Relaxed structures from a DFT study of Zr at the coincidence interface of Cu(111) with bcc Ta(110)

They can include metastable forms and reference structures, such as a clean host or a free molecule. Learned potentials proposed many of the starting structures, and made any amorphous part.

A periodic cell (Cu97Ta40Zr), relaxed in r2SCAN with the first 24 atoms held:
138
Lattice="7.5846 4.379 0 -2.5282 8.7579 0 0.9129 1.7468 23.9855" pbc="T T T"
Ta 0.338 3.872 20.048
Ta 3.619 4.77 20.002
Ta 6.896 5.652 20.015
Ta 4.634 7.392 20.05
Ta -0.975 8.268 20.037
Ta 0.043 10.903 19.997
Ta 3.338 11.817 20.033
Ta 1.357 6.507 20.109
Ta 2.33 9.189 20.098
Ta 5.619 10.016 20.083
Cu 1.108 2.26 22.237
Cu 2.27 4.449 22.222
Cu 5.094 4.63 22.236
Cu 1.385 11.192 22.22
Cu 3.554 6.615 22.31
Cu 6.22 6.824 22.319
Cu 0.084 9.008 22.298
Cu 5.026 13.202 22.303
Cu 4.904 8.844 22.408
Cu 3.815 10.988 22.425
Cu 6.289 11.154 22.401
Cu 7.389 9.021 22.455
Cu 1.112 6.769 22.619
Cu 2.482 8.844 22.604
Cu 2.81 2.104 0.33
Cu 0.253 2.058 0.408
Cu 4.065 4.26 0.392
Cu 6.592 4.252 0.388
Cu -0.97 8.687 0.368
Cu 2.808 10.828 0.408
Cu 5.355 10.856 0.445
Cu 1.522 4.224 0.494
Cu 5.313 6.434 0.5
Cu 4.079 8.614 0.508
Cu 1.537 8.666 0.492
Cu -1.027 4.256 0.588
Cu 2.807 6.398 0.55
Cu 0.247 6.476 0.593
Cu 1.558 1.373 2.46
Cu 0.271 3.529 2.55
Cu 2.814 3.546 2.48
Cu 5.346 3.546 2.47
Cu 4.069 5.707 2.538
Cu 6.609 5.729 2.5
Cu 0.261 7.948 2.546
Cu 1.538 10.128 2.494
Cu 4.059 10.113 2.508
Cu 5.344 12.319 2.478
Cu -1.025 5.735 2.588
Cu 1.516 5.718 2.575
Cu 2.78 7.914 2.553
Cu 5.304 7.904 2.582
Cu 0.295 0.641 4.546
Cu 4.067 2.833 4.529
Cu 4.074 11.577 4.548
Cu 1.548 2.831 4.556
Cu 0.24 5.012 4.62
Cu 2.786 5.009 4.577
Cu 5.345 5.005 4.554
Cu -0.996 7.216 4.6
Cu 1.511 7.199 4.622
Cu 4.037 7.175 4.595
Cu 6.586 7.201 4.592
Cu 0.279 9.402 4.581
Cu 2.79 9.382 4.584
Cu 5.297 9.382 4.623
Cu 0.281 2.113 6.6
Cu 2.793 2.109 6.615
Cu 1.513 4.301 6.624
Cu 4.051 4.301 6.579
Cu 6.617 4.271 6.591
Cu 5.325 6.466 6.616
Cu 2.78 10.85 6.595
Cu 0.257 6.481 6.703
Cu 2.763 6.466 6.666
Cu 4.038 8.613 6.673
Cu -0.979 8.677 6.66
Cu 1.539 8.655 6.69
Cu 6.56 8.679 6.688
Cu 5.337 10.86 6.661
Cu 2.779 3.624 8.635
Cu 5.286 3.621 8.58
Cu 6.62 5.731 8.601
Cu 1.486 1.42 8.702
Cu 0.289 3.557 8.682
Cu 4.047 5.819 8.656
Cu 1.407 10.104 8.691
Cu 5.352 12.369 8.739
Cu 1.539 5.714 8.774
Cu -0.913 5.75 8.826
Cu 0.244 7.935 8.791
Cu 5.395 7.873 8.755
Cu 2.705 7.851 8.867
Zr 4.028 10.101 8.935
Cu 5.342 5.037 10.541
Cu 4.01 2.893 10.584
Cu 6.709 7.118 10.733
Cu 1.6 2.885 10.783
Cu 2.949 5.153 10.85
Cu 0.118 9.492 10.806
Cu 5.214 13.72 10.838
Cu 0.355 4.914 10.87
Cu -1.065 7.301 10.899
Cu 4.238 7.366 10.931
Cu 1.411 7.112 10.967
Cu 2.529 9.297 11.085
Cu 5.524 9.493 11.094
Cu 3.817 11.587 11.113
Ta 0.963 1.69 13.121
Ta 1.973 4.307 13.132
Ta 5.266 5.185 13.069
Ta 1.731 11.276 13.106
Ta -0.28 6.045 13.193
Ta 2.959 6.936 13.18
Ta 6.248 7.825 13.171
Ta 0.701 8.651 13.196
Ta 4.008 9.556 13.226
Ta 5.085 12.19 13.228
Ta 0.338 3.879 15.442
Ta 3.625 4.743 15.402
Ta 6.898 5.637 15.402
Ta 0.08 10.882 15.412
Ta 3.363 11.761 15.441
Ta 1.351 6.5 15.48
Ta 4.617 7.37 15.461
Ta -0.93 8.256 15.475
Ta 2.354 9.13 15.489
Ta 5.642 9.998 15.492
Ta 0.958 1.703 17.726
Ta 1.975 4.332 17.736
Ta 5.248 5.203 17.718
Ta 1.707 11.332 17.733
Ta -0.303 6.067 17.809
Ta 2.975 6.962 17.784
Ta 6.262 7.825 17.763
Ta 0.704 8.7 17.786
Ta 3.987 9.589 17.804
Ta 5.003 12.212 17.759

A periodic cell (Cu97Ta40Zr), relaxed in r2SCAN with the first 24 atoms held:
138
Lattice="7.5846 4.379 0 -2.5282 8.7579 0 0.9129 1.7468 23.9855" pbc="T T T"
Ta 0.338 3.872 20.048
Ta 3.619 4.77 20.002
Ta 6.896 5.652 20.015
Ta 4.634 7.392 20.05
Ta -0.975 8.268 20.037
Ta 0.043 10.903 19.997
Ta 3.338 11.817 20.033
Ta 1.357 6.507 20.109
Ta 2.33 9.189 20.098
Ta 5.619 10.016 20.083
Cu 1.108 2.26 22.237
Cu 2.27 4.449 22.222
Cu 5.094 4.63 22.236
Cu 1.385 11.192 22.22
Cu 3.554 6.615 22.31
Cu 6.22 6.824 22.319
Cu 0.084 9.008 22.298
Cu 5.026 13.202 22.303
Cu 4.904 8.844 22.408
Cu 3.815 10.988 22.425
Cu 6.289 11.154 22.401
Cu 7.389 9.021 22.455
Cu 1.112 6.769 22.619
Cu 2.482 8.844 22.604
Cu 2.823 2.081 0.327
Cu 0.262 2.036 0.405
Cu 4.079 4.241 0.396
Cu 6.604 4.23 0.388
Cu -0.955 8.665 0.369
Cu 2.823 10.806 0.411
Cu 5.367 10.834 0.449
Cu 1.535 4.2 0.492
Cu 2.82 6.371 0.546
Cu 5.327 6.411 0.503
Cu 1.548 8.643 0.499
Cu 4.093 8.593 0.504
Cu -1.015 4.233 0.588
Cu 0.264 6.456 0.591
Cu 1.577 1.334 2.448
Cu 0.292 3.489 2.546
Cu 2.843 3.496 2.478
Cu 5.37 3.508 2.474
Cu 4.091 5.673 2.547
Cu 6.632 5.687 2.503
Cu 2.807 7.87 2.548
Cu 1.565 10.087 2.493
Cu 4.086 10.073 2.511
Cu 5.369 12.278 2.481
Cu -0.991 5.696 2.583
Cu 1.545 5.674 2.574
Cu 0.283 7.902 2.556
Cu 5.327 7.864 2.584
Cu 0.324 0.585 4.543
Cu 4.116 2.762 4.543
Cu 1.579 2.769 4.55
Cu 2.83 4.932 4.57
Cu 0.285 4.951 4.623
Cu 5.375 4.957 4.562
Cu -0.967 7.147 4.617
Cu 1.551 7.132 4.614
Cu 4.073 7.131 4.615
Cu 6.616 7.145 4.595
Cu 0.299 9.347 4.556
Cu 2.828 9.321 4.578
Cu 5.349 9.334 4.613
Cu 4.11 11.521 4.554
Cu 0.319 2.036 6.599
Cu 2.84 2.032 6.599
Cu 1.563 4.211 6.631
Cu 4.119 4.2 6.589
Cu 6.649 4.213 6.59
Cu 5.359 6.419 6.648
Cu -0.962 8.596 6.648
Cu 1.549 8.585 6.636
Cu 2.857 10.748 6.613
Cu 0.311 6.399 6.712
Cu 2.824 6.357 6.657
Cu 4.116 8.59 6.674
Cu 6.628 8.599 6.688
Cu 5.371 10.779 6.684
Cu 2.836 3.539 8.633
Cu 6.679 5.646 8.621
Cu 2.873 12.181 8.596
Cu 0.343 3.441 8.705
Cu 4.187 5.597 8.678
Cu -0.962 10.082 8.671
Cu 1.535 10.088 8.653
Cu 5.33 12.247 8.733
Cu 1.505 5.581 8.82
Cu -0.956 5.659 8.804
Cu 0.203 7.842 8.76
Cu 5.477 7.845 8.807
Cu 4.149 10.075 8.791
Zr 2.836 7.816 8.949
Cu 5.479 4.849 10.607
Cu 1.556 11.562 10.578
Cu 0.235 9.383 10.718
Cu 1.697 2.822 10.787
Cu 6.799 6.977 10.781
Cu 5.374 13.636 10.797
Cu 0.286 4.797 10.916
Cu 3.025 5.079 10.862
Cu -1.051 7.17 10.876
Cu 5.392 9.366 10.932
Cu 3.954 11.395 10.908
Cu 1.37 6.98 11.077
Cu 4.397 7.165 11.092
Cu 2.613 9.265 11.143
Ta 0.949 1.733 13.11
Ta 1.909 4.364 13.14
Ta 5.217 5.248 13.109
Ta 1.713 11.342 13.098
Ta -0.354 6.094 13.207
Ta 2.942 6.974 13.217
Ta 6.254 7.866 13.17
Ta 0.692 8.702 13.166
Ta 4.024 9.607 13.242
Ta 4.997 12.245 13.159
Ta 0.315 3.91 15.447
Ta 3.593 4.774 15.413
Ta 6.889 5.667 15.411
Ta 0.062 10.906 15.4
Ta 3.342 11.799 15.426
Ta 1.32 6.534 15.492
Ta 4.608 7.4 15.475
Ta -0.956 8.288 15.451
Ta 2.336 9.167 15.482
Ta 5.618 10.041 15.496
Ta 0.955 1.715 17.723
Ta 1.963 4.344 17.737
Ta 5.241 5.217 17.724
Ta 1.698 11.345 17.724
Ta -0.314 6.082 17.808
Ta 2.966 6.975 17.792
Ta 6.254 7.837 17.771
Ta 0.695 8.715 17.78
Ta 3.976 9.604 17.8
Ta 4.992 12.229 17.755

A periodic cell (Cu97Ta40Zr), relaxed in r2SCAN with the first 24 atoms held:
138
Lattice="7.5846 4.379 0 -2.5282 8.7579 0 0.9129 1.7468 23.9855" pbc="T T T"
Ta 0.338 3.872 20.048
Ta 3.619 4.77 20.002
Ta 6.896 5.652 20.015
Ta 4.634 7.392 20.05
Ta -0.975 8.268 20.037
Ta 0.043 10.903 19.997
Ta 3.338 11.817 20.033
Ta 1.357 6.507 20.109
Ta 2.33 9.189 20.098
Ta 5.619 10.016 20.083
Cu 1.108 2.26 22.237
Cu 2.27 4.449 22.222
Cu 5.094 4.63 22.236
Cu 1.385 11.192 22.22
Cu 3.554 6.615 22.31
Cu 6.22 6.824 22.319
Cu 0.084 9.008 22.298
Cu 5.026 13.202 22.303
Cu 4.904 8.844 22.408
Cu 3.815 10.988 22.425
Cu 6.289 11.154 22.401
Cu 7.389 9.021 22.455
Cu 1.112 6.769 22.619
Cu 2.482 8.844 22.604
Cu 2.816 2.087 0.332
Cu 0.256 2.043 0.404
Cu 4.073 4.245 0.394
Cu 6.596 4.237 0.39
Cu -0.964 8.67 0.37
Cu 2.815 10.813 0.411
Cu 5.36 10.841 0.448
Cu 1.531 4.206 0.492
Cu 2.816 6.379 0.541
Cu 5.321 6.418 0.501
Cu 1.539 8.648 0.494
Cu 4.085 8.601 0.505
Cu -1.021 4.242 0.584
Cu 0.254 6.461 0.593
Cu 1.563 1.343 2.452
Cu 0.282 3.502 2.542
Cu 2.83 3.512 2.484
Cu 5.356 3.517 2.474
Cu 4.081 5.683 2.54
Cu 6.621 5.699 2.5
Cu 2.791 7.881 2.543
Cu 1.547 10.095 2.49
Cu 4.069 10.085 2.511
Cu 5.352 12.288 2.485
Cu -1.012 5.708 2.589
Cu 1.536 5.687 2.562
Cu 0.265 7.914 2.556
Cu 5.316 7.878 2.574
Cu 4.093 2.776 4.538
Cu 0.306 0.599 4.55
Cu 1.565 2.79 4.551
Cu 0.276 4.976 4.6
Cu 2.814 4.966 4.574
Cu 5.361 4.969 4.551
Cu -0.996 7.162 4.629
Cu 1.525 7.151 4.607
Cu 4.055 7.151 4.598
Cu 6.605 7.165 4.577
Cu 2.802 9.337 4.573
Cu 5.314 9.347 4.621
Cu 0.273 9.364 4.566
Cu 4.086 11.535 4.562
Cu 0.297 2.068 6.598
Cu 2.814 2.053 6.615
Cu 4.093 4.225 6.571
Cu 6.63 4.231 6.598
Cu 1.549 4.257 6.627
Cu 2.792 6.418 6.645
Cu 5.348 6.432 6.601
Cu 1.513 8.612 6.621
Cu 6.621 8.643 6.631
Cu 2.822 10.768 6.615
Cu 0.273 6.428 6.713
Cu -0.989 8.613 6.674
Cu 4.058 8.605 6.676
Cu 5.321 10.785 6.718
Cu 2.811 3.542 8.623
Cu 4.097 5.688 8.615
Cu 6.628 5.706 8.619
Cu 5.43 7.911 8.645
Cu 2.842 12.207 8.574
Cu 1.515 1.34 8.677
Cu 0.321 3.533 8.683
Cu 2.737 7.881 8.682
Cu 1.528 10.045 8.665
Cu -0.959 5.711 8.812
Cu 1.576 5.705 8.803
Cu 0.263 7.888 8.775
Cu 5.306 12.233 8.756
Cu 4.057 9.985 8.863
Cu 5.419 4.846 10.557
Cu 1.528 11.583 10.558
Cu 1.648 2.833 10.776
Cu 6.793 7.066 10.757
Cu 0.14 9.466 10.751
Cu 5.272 13.675 10.799
Cu 0.353 4.874 10.877
Cu 2.949 4.969 10.852
Cu -1.002 7.302 10.892
Zr 4.172 7.291 10.854
Cu 3.952 11.417 10.904
Cu 1.423 7.069 10.984
Cu 2.518 9.358 10.977
Cu 5.535 9.519 11.007
Ta 0.946 1.699 13.112
Ta 1.917 4.322 13.134
Ta 5.265 5.225 13.083
Ta 0.723 8.701 13.149
Ta 1.691 11.325 13.088
Ta -0.315 6.104 13.188
Ta 6.23 7.882 13.195
Ta 3.979 9.598 13.197
Ta 5.037 12.219 13.155
Ta 2.96 6.952 13.313
Ta 0.312 3.899 15.442
Ta 3.612 4.749 15.419
Ta 6.892 5.65 15.414
Ta -0.939 8.278 15.448
Ta 0.057 10.895 15.399
Ta 3.351 11.785 15.416
Ta 1.336 6.524 15.489
Ta 4.621 7.403 15.506
Ta 2.339 9.171 15.489
Ta 5.623 10.037 15.484
Ta 0.955 1.707 17.723
Ta 1.963 4.338 17.742
Ta 5.244 5.21 17.729
Ta 1.7 11.341 17.719
Ta 4.998 12.221 17.747
Ta -0.31 6.08 17.806
Ta 2.971 6.972 17.797
Ta 6.257 7.835 17.77
Ta 0.697 8.71 17.784
Ta 3.978 9.604 17.806

A periodic cell (Cu97Ta40Zr), relaxed in r2SCAN with the first 24 atoms held:
138
Lattice="7.5846 4.379 0 -2.5282 8.7579 0 0.9129 1.7468 23.9855" pbc="T T T"
Ta 0.338 3.872 20.048
Ta 3.619 4.77 20.002
Ta 6.896 5.652 20.015
Ta 4.634 7.392 20.05
Ta -0.975 8.268 20.037
Ta 0.043 10.903 19.997
Ta 3.338 11.817 20.033
Ta 1.357 6.507 20.109
Ta 2.33 9.189 20.098
Ta 5.619 10.016 20.083
Cu 1.108 2.26 22.237
Cu 2.27 4.449 22.222
Cu 5.094 4.63 22.236
Cu 1.385 11.192 22.22
Cu 3.554 6.615 22.31
Cu 6.22 6.824 22.319
Cu 0.084 9.008 22.298
Cu 5.026 13.202 22.303
Cu 4.904 8.844 22.408
Cu 3.815 10.988 22.425
Cu 6.289 11.154 22.401
Cu 7.389 9.021 22.455
Cu 1.112 6.769 22.619
Cu 2.482 8.844 22.604
Cu 2.821 2.1 0.324
Cu 0.263 2.055 0.408
Cu 6.604 4.249 0.387
Cu 4.078 4.259 0.396
Cu -0.956 8.685 0.365
Cu 2.82 10.825 0.406
Cu 5.367 10.854 0.445
Cu 1.535 4.22 0.494
Cu 2.82 6.392 0.546
Cu 5.325 6.43 0.501
Cu 4.09 8.611 0.506
Cu 1.548 8.661 0.493
Cu -1.018 4.253 0.586
Cu 0.259 6.472 0.592
Cu 1.579 1.366 2.454
Cu 0.287 3.525 2.543
Cu 2.84 3.532 2.479
Cu 5.369 3.541 2.469
Cu 4.09 5.706 2.544
Cu 6.63 5.722 2.501
Cu 0.282 7.939 2.546
Cu 2.803 7.902 2.546
Cu 1.56 10.122 2.487
Cu 4.082 10.107 2.502
Cu 5.368 12.313 2.476
Cu -1 5.729 2.59
Cu 1.54 5.707 2.572
Cu 5.326 7.897 2.583
Cu 0.327 0.634 4.543
Cu 1.571 2.823 4.541
Cu 4.111 2.818 4.535
Cu 4.111 11.572 4.54
Cu 0.274 5.001 4.622
Cu 2.825 4.984 4.569
Cu 5.375 5.004 4.558
Cu -0.965 7.204 4.607
Cu 1.542 7.18 4.611
Cu 4.069 7.176 4.607
Cu 6.615 7.193 4.596
Cu 0.305 9.392 4.569
Cu 2.822 9.371 4.565
Cu 5.33 9.376 4.62
Cu 0.32 2.103 6.6
Cu 2.827 2.108 6.58
Cu 1.55 4.289 6.624
Cu 4.111 4.278 6.596
Cu 6.658 4.276 6.585
Cu 2.812 6.422 6.634
Cu 5.355 6.477 6.638
Cu 1.562 8.639 6.637
Cu 2.851 10.829 6.58
Cu 0.292 6.469 6.722
Cu 4.086 8.636 6.666
Cu -0.944 8.662 6.671
Cu 6.598 8.667 6.693
Cu 5.377 10.852 6.654
Cu 2.816 3.596 8.617
Cu 6.656 5.742 8.599
Cu 1.538 10.132 8.599
Cu 2.865 12.27 8.581
Cu 1.554 1.387 8.688
Cu 0.31 3.564 8.678
Cu 4.112 5.748 8.678
Cu 2.84 7.834 8.666
Cu 4.128 10.109 8.683
Cu 5.365 12.297 8.728
Cu 1.565 5.722 8.798
Cu -0.943 5.765 8.817
Cu 0.343 7.951 8.821
Cu 5.363 7.955 8.809
Cu 4.051 2.935 10.573
Cu 5.435 4.942 10.553
Cu 6.783 7.069 10.718
Cu 1.655 2.911 10.765
Cu 0.138 9.531 10.818
Cu 4.016 11.556 10.842
Cu 5.301 13.724 10.79
Cu 0.312 4.861 10.878
Cu 2.985 5.13 10.868
Cu -0.99 7.304 10.894
Zr 2.734 9.253 10.855
Cu 1.411 6.995 11.01
Cu 4.393 7.161 11.002
Cu 5.48 9.486 10.989
Ta 0.952 1.711 13.11
Ta 1.921 4.32 13.135
Ta 5.268 5.205 13.08
Ta 6.238 7.838 13.132
Ta 1.707 11.301 13.098
Ta 5.031 12.215 13.145
Ta -0.319 6.057 13.188
Ta 2.968 6.928 13.212
Ta 0.722 8.647 13.211
Ta 3.993 9.57 13.313
Ta 0.311 3.883 15.437
Ta 3.607 4.749 15.401
Ta 6.898 5.645 15.402
Ta 0.064 10.889 15.413
Ta 3.349 11.786 15.435
Ta 1.327 6.502 15.491
Ta 4.62 7.365 15.481
Ta -0.945 8.263 15.45
Ta 2.337 9.135 15.52
Ta 5.615 10.015 15.487
Ta 0.953 1.703 17.724
Ta 1.962 4.333 17.731
Ta 5.246 5.207 17.715
Ta 1.699 11.34 17.735
Ta -0.315 6.069 17.806
Ta 2.969 6.963 17.798
Ta 6.258 7.829 17.771
Ta 0.696 8.704 17.785
Ta 3.976 9.595 17.809
Ta 4.999 12.217 17.758

A periodic cell (Cu97Ta40Zr), relaxed in r2SCAN with the first 24 atoms held:
138
Lattice="7.5846 4.379 0 -2.5282 8.7579 0 0.9129 1.7468 23.9855" pbc="T T T"
Ta 0.338 3.872 20.048
Ta 3.619 4.77 20.002
Ta 6.896 5.652 20.015
Ta 4.634 7.392 20.05
Ta -0.975 8.268 20.037
Ta 0.043 10.903 19.997
Ta 3.338 11.817 20.033
Ta 1.357 6.507 20.109
Ta 2.33 9.189 20.098
Ta 5.619 10.016 20.083
Cu 1.108 2.26 22.237
Cu 2.27 4.449 22.222
Cu 5.094 4.63 22.236
Cu 1.385 11.192 22.22
Cu 3.554 6.615 22.31
Cu 6.22 6.824 22.319
Cu 0.084 9.008 22.298
Cu 5.026 13.202 22.303
Cu 4.904 8.844 22.408
Cu 3.815 10.988 22.425
Cu 6.289 11.154 22.401
Cu 7.389 9.021 22.455
Cu 1.112 6.769 22.619
Cu 2.482 8.844 22.604
Cu 2.804 2.111 0.331
Cu 0.248 2.066 0.411
Cu 4.061 4.268 0.395
Cu 6.587 4.26 0.389
Cu -0.974 8.695 0.366
Cu 2.802 10.835 0.405
Cu 5.349 10.865 0.443
Cu 1.52 4.233 0.494
Cu 2.806 6.405 0.549
Cu 5.31 6.439 0.497
Cu 4.078 8.624 0.502
Cu 1.531 8.673 0.494
Cu -1.03 4.263 0.584
Cu 0.243 6.487 0.587
Cu 1.547 1.383 2.465
Cu 0.267 3.543 2.546
Cu 2.806 3.557 2.484
Cu 5.333 3.556 2.47
Cu 4.062 5.727 2.543
Cu 6.6 5.739 2.501
Cu 2.777 7.931 2.541
Cu 0.246 7.961 2.55
Cu 1.525 10.142 2.496
Cu 4.047 10.127 2.502
Cu 5.332 12.332 2.478
Cu 1.513 5.734 2.57
Cu -1.031 5.751 2.574
Cu 5.299 7.915 2.572
Cu 4.049 2.85 4.541
Cu 4.054 11.596 4.546
Cu 0.277 0.656 4.556
Cu 1.538 2.846 4.562
Cu 0.237 5.035 4.597
Cu 2.781 5.033 4.579
Cu 5.33 5.02 4.551
Cu -1.023 7.23 4.603
Cu 1.509 7.229 4.598
Cu 4.03 7.211 4.597
Cu 6.58 7.216 4.578
Cu 0.256 9.418 4.595
Cu 2.771 9.405 4.579
Cu 5.285 9.404 4.601
Cu 0.27 2.134 6.606
Cu 2.777 2.126 6.643
Cu 1.499 4.336 6.615
Cu 4.038 4.321 6.599
Cu 6.589 4.292 6.605
Cu 0.258 6.53 6.642
Cu 5.309 6.489 6.59
Cu 6.558 8.697 6.631
Cu 2.755 10.879 6.585
Cu 2.758 6.517 6.657
Cu -1.022 8.685 6.689
Cu 1.511 8.693 6.697
Cu 4.017 8.675 6.66
Cu 5.291 10.878 6.654
Cu 2.729 3.644 8.632
Cu 5.287 3.569 8.613
Cu 4.024 5.818 8.633
Cu 6.6 5.762 8.585
Cu 1.474 1.412 8.711
Cu 0.239 3.626 8.676
Cu -0.952 5.819 8.66
Cu 1.523 5.817 8.738
Cu 5.317 7.947 8.663
Cu 1.487 10.161 8.728
Cu 3.958 10.163 8.658
Cu 0.253 7.999 8.795
Cu 5.27 12.281 8.809
Cu 2.794 7.984 8.854
Cu 5.308 5.08 10.517
Cu 3.906 2.998 10.625
Cu 6.66 7.124 10.696
Cu 1.492 2.924 10.766
Cu 0.374 5.023 10.838
Cu 2.887 5.15 10.823
Cu 0.147 9.626 10.824
Cu 5.207 13.732 10.82
Cu 1.498 7.196 10.925
Cu 4.172 7.241 10.912
Zr 5.33 9.586 10.851
Cu -0.909 7.444 10.96
Cu 2.56 9.395 11.017
Cu 3.727 11.657 10.969
Ta 0.988 1.65 13.114
Ta 1.964 4.276 13.125
Ta 5.259 5.159 13.057
Ta 1.738 11.276 13.106
Ta -0.295 6.049 13.226
Ta 2.967 6.907 13.174
Ta 6.266 7.813 13.167
Ta 0.72 8.656 13.179
Ta 5.054 12.159 13.168
Ta 3.998 9.542 13.315
Ta 0.336 3.865 15.446
Ta 3.618 4.728 15.396
Ta 6.901 5.624 15.391
Ta 0.081 10.868 15.412
Ta 3.363 11.766 15.446
Ta 1.348 6.487 15.478
Ta 4.626 7.346 15.47
Ta -0.93 8.251 15.466
Ta 2.362 9.12 15.487
Ta 5.648 9.997 15.526
Ta 0.959 1.695 17.717
Ta 1.973 4.324 17.737
Ta 5.249 5.195 17.711
Ta 1.706 11.327 17.739
Ta -0.301 6.066 17.81
Ta 2.975 6.953 17.786
Ta 6.263 7.819 17.77
Ta 0.707 8.698 17.786
Ta 3.987 9.585 17.811
Ta 5.002 12.209 17.764

A periodic cell (Cu97Ta40Zr), relaxed in r2SCAN with the first 24 atoms held:
138
Lattice="7.5846 4.379 0 -2.5282 8.7579 0 0.9129 1.7468 23.9855" pbc="T T T"
Ta 0.338 3.872 20.048
Ta 3.619 4.77 20.002
Ta 6.896 5.652 20.015
Ta 4.634 7.392 20.05
Ta -0.975 8.268 20.037
Ta 0.043 10.903 19.997
Ta 3.338 11.817 20.033
Ta 1.357 6.507 20.109
Ta 2.33 9.189 20.098
Ta 5.619 10.016 20.083
Cu 1.108 2.26 22.237
Cu 2.27 4.449 22.222
Cu 5.094 4.63 22.236
Cu 1.385 11.192 22.22
Cu 3.554 6.615 22.31
Cu 6.22 6.824 22.319
Cu 0.084 9.008 22.298
Cu 5.026 13.202 22.303
Cu 4.904 8.844 22.408
Cu 3.815 10.988 22.425
Cu 6.289 11.154 22.401
Cu 7.389 9.021 22.455
Cu 1.112 6.769 22.619
Cu 2.482 8.844 22.604
Cu 2.834 2.085 0.329
Cu 0.273 2.036 0.406
Cu 4.089 4.242 0.396
Cu 6.614 4.232 0.388
Cu -0.945 8.667 0.361
Cu 2.834 10.809 0.409
Cu 5.38 10.837 0.444
Cu 1.546 4.2 0.489
Cu 2.83 6.373 0.544
Cu 5.334 6.413 0.499
Cu 1.56 8.645 0.496
Cu 4.104 8.595 0.503
Cu -1.005 4.233 0.587
Cu 0.274 6.455 0.591
Cu 1.601 1.33 2.444
Cu 0.31 3.487 2.544
Cu 2.861 3.504 2.482
Cu 5.388 3.511 2.473
Cu 4.109 5.675 2.547
Cu 6.645 5.692 2.495
Cu 0.302 7.905 2.547
Cu 2.827 7.872 2.542
Cu 1.585 10.092 2.489
Cu 4.106 10.077 2.506
Cu 5.388 12.282 2.471
Cu -0.974 5.696 2.581
Cu 1.562 5.67 2.567
Cu 5.346 7.865 2.585
Cu 0.347 0.593 4.524
Cu 1.611 2.759 4.537
Cu 4.141 2.775 4.543
Cu 4.139 11.528 4.544
Cu 0.308 4.942 4.612
Cu 2.854 4.947 4.58
Cu 5.4 4.962 4.564
Cu -0.945 7.15 4.602
Cu 1.578 7.13 4.594
Cu 4.101 7.136 4.614
Cu 6.642 7.145 4.6
Cu 0.339 9.345 4.559
Cu 2.861 9.328 4.564
Cu 5.374 9.335 4.619
Cu 0.354 2.043 6.599
Cu 2.89 2.029 6.606
Cu 1.6 4.189 6.6
Cu 4.143 4.231 6.606
Cu 6.69 4.224 6.578
Cu -0.931 8.614 6.61
Cu 1.613 8.575 6.612
Cu 2.893 10.767 6.591
Cu 0.326 6.393 6.657
Cu 2.865 6.39 6.657
Cu 5.386 6.419 6.661
Cu 4.148 8.597 6.664
Cu 6.651 8.598 6.705
Cu 5.399 10.781 6.69
Cu 2.891 3.503 8.639
Cu 6.705 5.673 8.608
Cu 1.633 9.992 8.624
Cu 2.915 12.218 8.56
Cu 0.363 3.468 8.727
Cu 1.626 5.589 8.655
Cu 0.315 7.875 8.652
Cu 2.925 7.855 8.692
Cu -0.915 10.077 8.662
Cu 5.393 12.229 8.716
Cu -0.874 5.682 8.823
Cu 4.146 5.699 8.763
Cu 5.439 7.872 8.811
Cu 4.151 10.02 8.769
Cu 1.675 11.482 10.51
Cu 5.571 4.824 10.585
Cu 0.301 9.441 10.724
Cu 1.753 2.837 10.798
Cu 6.788 6.947 10.788
Cu 4.062 11.438 10.846
Cu 5.457 13.673 10.763
Cu 0.288 4.727 10.942
Zr 1.591 6.987 10.861
Cu -1.019 7.209 10.873
Cu 2.808 9.306 10.88
Cu 5.458 9.387 10.937
Cu 3.204 4.89 10.997
Cu 4.364 7.186 11.02
Ta 1.686 11.361 13.049
Ta 0.916 1.755 13.104
Ta 5.223 5.247 13.088
Ta 4.989 12.264 13.141
Ta 1.891 4.369 13.179
Ta -0.349 6.104 13.226
Ta 6.232 7.878 13.168
Ta 0.697 8.712 13.189
Ta 3.977 9.618 13.177
Ta 2.959 6.972 13.317
Ta 3.597 4.766 15.435
Ta 6.874 5.669 15.408
Ta 0.054 10.909 15.387
Ta 3.334 11.806 15.405
Ta 0.296 3.908 15.462
Ta 1.305 6.538 15.529
Ta 4.594 7.416 15.479
Ta -0.968 8.293 15.455
Ta 2.333 9.187 15.483
Ta 5.6 10.05 15.476
Ta 0.948 1.713 17.716
Ta 5.24 5.218 17.734
Ta 1.695 11.351 17.715
Ta 1.958 4.345 17.75
Ta -0.324 6.085 17.812
Ta 2.96 6.979 17.804
Ta 6.247 7.837 17.771
Ta 0.692 8.72 17.783
Ta 3.972 9.612 17.797
Ta 4.986 12.231 17.753
